Relaxed structures from a DFT study of O on N's site in AlN (P63mc)

They can include metastable forms, forms that only their symmetry keeps from distorting, and reference structures, such as a clean host or a free molecule. Many lattices were held, and may come from another functional. Learned potentials proposed many of the starting structures, and made any amorphous part.

A supercell with the defect (80 Al, 79 N and 1 O atoms, net moment 1 μB), relaxed in HSE06:
160
Lattice="-12.4285 0 0 6.2142 -5.3817 9.9579 -1.5536 13.4542 0" pbc="T T T"
Al -12.431 1.794 0
Al -9.326 1.798 0.007
Al -6.214 1.801 0.001
Al -3.108 1.792 0.008
Al -10.877 4.487 0.005
Al -7.77 4.489 0.009
Al -4.658 4.489 0.008
Al -9.322 7.174 0
Al -6.212 7.174 0.002
Al -12.429 12.558 0
Al -9.32 12.561 0.001
Al -3.102 12.555 0.008
N -10.877 -0.903 1.905
N -7.761 -0.888 1.902
N -4.656 -0.896 1.901
N -1.542 -0.906 1.911
N -9.327 1.798 1.909
N -6.212 1.8 1.904
N -3.103 1.788 1.906
N 0 1.79 1.901
N -10.881 4.495 1.909
N -7.771 4.487 1.909
N -4.655 4.488 1.908
N -1.554 4.473 1.885
N -9.328 7.176 1.904
N -6.213 7.173 1.905
N -3.107 7.174 1.888
N -0.005 7.183 1.894
N -10.848 9.883 1.87
N -7.76 9.868 1.898
N -4.663 9.869 1.889
N -1.547 9.858 1.894
Al 0.031 8.986 2.373
Al -10.877 0.894 2.492
Al -7.766 0.907 2.489
Al -4.661 0.897 2.49
Al -1.549 0.89 2.495
Al -9.328 3.596 2.496
Al -6.213 3.594 2.492
Al -3.105 3.584 2.493
Al -0.003 3.585 2.49
Al -10.888 6.29 2.507
Al -7.77 6.281 2.494
Al -4.653 6.283 2.503
Al -1.561 6.265 2.472
Al -9.307 8.972 2.476
Al -6.209 8.969 2.489
Al -3.117 8.968 2.475
Al -1.548 11.643 2.509
Al -10.866 11.673 2.476
Al -7.762 11.664 2.486
Al -4.658 11.659 2.489
O 0.157 9.06 4.237
N 0.019 -1.87 4.412
N -9.31 -1.779 4.38
N -6.213 -1.79 4.389
N -3.109 -1.791 4.39
N -7.768 0.912 4.391
N -4.664 0.897 4.391
N -1.544 0.875 4.395
N 1.551 0.883 4.393
N -9.336 3.604 4.396
N -6.214 3.598 4.394
N -3.111 3.569 4.392
N 0.001 3.577 4.39
N -1.567 6.227 4.352
N -7.778 6.285 4.394
N -4.644 6.29 4.403
N 1.497 6.331 4.41
N -9.308 8.974 4.379
N -6.223 8.97 4.388
N -3.155 8.982 4.355
Al -7.759 -0.879 4.976
Al -4.658 -0.895 4.979
Al -1.538 -0.928 4.983
Al 1.548 -0.914 4.983
Al -9.33 1.8 4.976
Al -6.211 1.803 4.978
Al -3.104 1.778 4.979
Al 0.002 1.785 4.982
Al -7.772 4.49 4.979
Al -4.653 4.492 4.979
Al -1.557 4.463 4.974
Al 1.534 4.511 4.98
Al -9.338 7.18 4.982
Al -6.209 7.177 4.977
Al -3.057 7.204 4.988
Al -0.11 7.215 5.029
Al -1.573 9.75 5.032
Al -7.759 9.869 4.979
Al -4.676 9.871 4.975
Al 1.63 9.912 4.966
N 3.088 -3.599 6.849
N -6.222 -3.589 6.879
N -3.112 -3.588 6.88
N -0.011 -3.566 6.929
N -7.772 -0.902 6.877
N -4.662 -0.899 6.879
N -1.555 -0.896 6.884
N 1.553 -0.897 6.881
N -6.215 1.793 6.881
N -3.107 1.789 6.879
N 0 1.792 6.881
N 3.106 1.793 6.876
N -7.767 4.485 6.881
N -4.659 4.484 6.883
N -1.553 4.483 6.877
N 1.555 4.483 6.88
N -9.321 7.175 6.88
N -6.216 7.177 6.879
N -3.107 7.177 6.895
N 0.013 7.157 6.925
Al -6.214 -1.795 7.467
Al -3.107 -1.794 7.472
Al -0.004 -1.779 7.487
Al 3.099 -1.797 7.465
Al -7.77 0.896 7.463
Al -4.66 0.895 7.466
Al -1.554 0.897 7.47
Al 1.554 0.898 7.467
Al -6.213 3.589 7.465
Al -3.104 3.584 7.462
Al 0 3.588 7.467
Al 3.107 3.586 7.462
Al -7.766 6.282 7.465
Al -4.661 6.283 7.462
Al -1.556 6.275 7.482
Al 1.564 6.27 7.481
Al -6.218 8.969 7.47
Al -3.114 8.971 7.486
Al -0.02 8.959 7.478
Al 3.1 8.965 7.468
N -4.663 -4.483 9.372
N -1.558 -4.479 9.384
N 1.555 -4.482 9.377
N 4.657 -4.485 9.368
N -6.212 -1.795 9.367
N -3.109 -1.79 9.376
N 0 -1.781 9.387
N 3.104 -1.8 9.363
N -4.66 0.897 9.367
N -1.555 0.899 9.373
N 1.554 0.897 9.367
N 4.66 0.893 9.363
N -6.21 3.59 9.373
N -3.099 3.585 9.362
N 0.002 3.586 9.367
N 3.108 3.587 9.363
N -7.766 6.281 9.367
N -4.66 6.288 9.365
N -1.554 6.278 9.38
N 1.564 6.278 9.381
Al 4.659 -0.904 9.948
Al -6.215 1.788 9.944
Al -4.644 4.495 9.929
Al 4.657 4.488 9.944
Al 3.106 1.793 9.951
Al -1.548 4.483 9.956
Al 1.554 4.484 9.953
Al 0.005 7.174 9.956
